Relaxed crystal structures

TiSiTe (P4/nmm), relaxed in r2SCAN:
{"group": "P4/nmm", "origin": 2, "cell": {"a": 3.544, "c": 9.985}, "sites": [["Ti", "2c", 0.25, 0.25, 0.1998], ["Si", "2a", 0.75, 0.25, 0], ["Te", "2c", 0.25, 0.25, 0.6689]]}

TiWOs (I4mm), relaxed in r2SCAN:
{"group": "I4mm", "cell": {"a": 3.09, "c": 9.508}, "sites": [["Ti", "2a", 0, 0, 0], ["Os", "2a", 0, 0, 0.6654], ["W", "2a", 0, 0, 0.3308]]}

TiWOs (P4mm), relaxed in r2SCAN:
{"group": "P4mm", "cell": {"a": 3.11, "c": 9.384}, "sites": [["Ti", "1a", 0, 0, 0], ["Os", "1b", 0.5, 0.5, 0.165], ["Ti", "1a", 0, 0, 0.3247], ["Os", "1b", 0.5, 0.5, 0.4918], ["W", "1a", 0, 0, 0.6641], ["W", "1b", 0.5, 0.5, 0.8268]]}

TiReAl (I4mm), relaxed in PBEsol:
{"group": "I4mm", "cell": {"a": 3.226, "c": 8.602}, "sites": [["Ti", "2a", 0, 0, 0], ["Re", "2a", 0, 0, 0.6513], ["Al", "2a", 0, 0, 0.3167]]}

TiWSi (I4mm), relaxed in r2SCAN:
{"group": "I4mm", "cell": {"a": 3.267, "c": 8.357}, "sites": [["Ti", "2a", 0, 0, 0], ["W", "2a", 0, 0, 0.6725], ["Si", "2a", 0, 0, 0.3266]]}
